Relaxed point defects in Sc4GeN3 (P63/mmc)

Each is one defect in a periodic cell, named by the atoms that it adds and removes. Nearby atoms may have rearranged, and its site needn't be the most stable one. Unless it was free, the lattice is the bulk crystal's, which may come from another functional.

One N vacancy (Ge14N41Sc56), relaxed in r2SCAN:
111
Lattice="-8.0291 -2.7814 0 6.4233 -5.5627 0 0 0 23.8608" pbc="T T T"
N -3.206 -5.574 0
N -0.007 -5.573 0
N 3.224 -5.563 0
N -4.83 -2.781 0
N -1.599 -2.771 0
N 1.6 -2.77 0
Sc 1.59 -6.492 1.263
Sc -1.605 -6.41 1.31
Sc -6.355 -3.749 1.31
Sc -3.212 -3.708 1.265
Sc 0.006 -3.694 1.263
Sc 3.221 -3.721 1.263
Sc -1.675 -0.967 1.31
N -0.005 -7.419 2.628
N -4.823 -4.631 2.632
N -1.607 -4.643 2.632
N 1.606 -4.636 2.645
N 4.821 -4.639 2.628
N -3.204 -1.851 2.632
N 0.001 -1.849 2.628
Sc -3.22 -5.561 3.801
Sc 0.008 -5.562 3.799
Sc 3.207 -5.556 3.799
Sc -4.812 -2.775 3.801
Sc -1.603 -2.789 3.801
Sc 1.602 -2.788 3.799
Sc 0 0 3.765
Ge -1.612 -6.505 5.964
Ge 1.609 -6.489 5.97
Ge -6.434 -3.696 5.964
Ge -3.212 -3.708 5.969
Ge -0.001 -3.711 5.97
Ge 3.21 -3.706 5.97
Ge -1.589 -0.925 5.964
Sc -3.212 -5.563 8.148
Sc -0.001 -5.564 8.148
Sc 3.213 -5.563 8.148
Sc -4.818 -2.781 8.148
Sc -1.605 -2.781 8.148
Sc 1.605 -2.78 8.148
Sc 0 0 8.156
N 0.001 -7.417 9.293
N -4.818 -4.635 9.29
N -1.606 -4.636 9.29
N 1.606 -4.636 9.289
N 4.817 -4.635 9.293
N -3.211 -1.854 9.29
N 0 -1.855 9.293
Sc -1.606 -6.489 10.672
Sc 1.606 -6.49 10.671
Sc -6.423 -3.709 10.672
Sc -3.212 -3.708 10.671
Sc 0 -3.709 10.671
Sc 3.211 -3.708 10.671
Sc -1.607 -0.927 10.672
N -3.212 -5.563 11.93
N 0 -5.562 11.93
N 3.211 -5.563 11.93
N -4.817 -2.781 11.93
N -1.606 -2.782 11.93
N 1.606 -2.782 11.93
N 0 0 11.93
Sc 0.001 -7.417 13.189
Sc -4.817 -4.636 13.19
Sc -1.606 -4.635 13.19
Sc 1.606 -4.636 13.19
Sc 4.817 -4.635 13.189
Sc -3.212 -1.854 13.19
Sc 0 -1.855 13.189
N -1.606 -6.489 14.568
N 1.605 -6.49 14.57
N -6.423 -3.709 14.568
N -3.212 -3.708 14.572
N 0 -3.708 14.57
N 3.212 -3.709 14.57
N -1.606 -0.927 14.568
Sc -3.211 -5.564 15.713
Sc 0 -5.563 15.712
Sc 3.212 -5.563 15.712
Sc -4.819 -2.781 15.713
Sc -1.605 -2.78 15.713
Sc 1.606 -2.781 15.712
Sc 0 0 15.705
Ge -0.016 -7.42 17.897
Ge -4.815 -4.638 17.891
Ge -1.605 -4.633 17.891
Ge 1.606 -4.636 17.892
Ge 4.828 -4.648 17.897
Ge -3.215 -1.855 17.891
Ge 0.006 -1.839 17.897
Sc -3.208 -5.556 20.062
Sc -0.003 -5.555 20.06
Sc 3.206 -5.569 20.06
Sc -4.813 -2.788 20.062
Sc -1.614 -2.782 20.062
Sc 1.614 -2.783 20.06
Sc 0 0 20.096
N -1.606 -6.495 21.233
N 1.599 -6.493 21.229
N -6.427 -3.705 21.233
N -3.212 -3.708 21.216
N 0.001 -3.701 21.229
N 3.218 -3.713 21.229
N -1.601 -0.925 21.233
Sc 0.069 -7.377 22.551
Sc -1.612 -4.65 22.597
Sc -4.827 -4.623 22.597
Sc 1.606 -4.636 22.596
Sc 4.749 -4.596 22.551
Sc -3.196 -1.852 22.597
Sc 0 -1.934 22.551
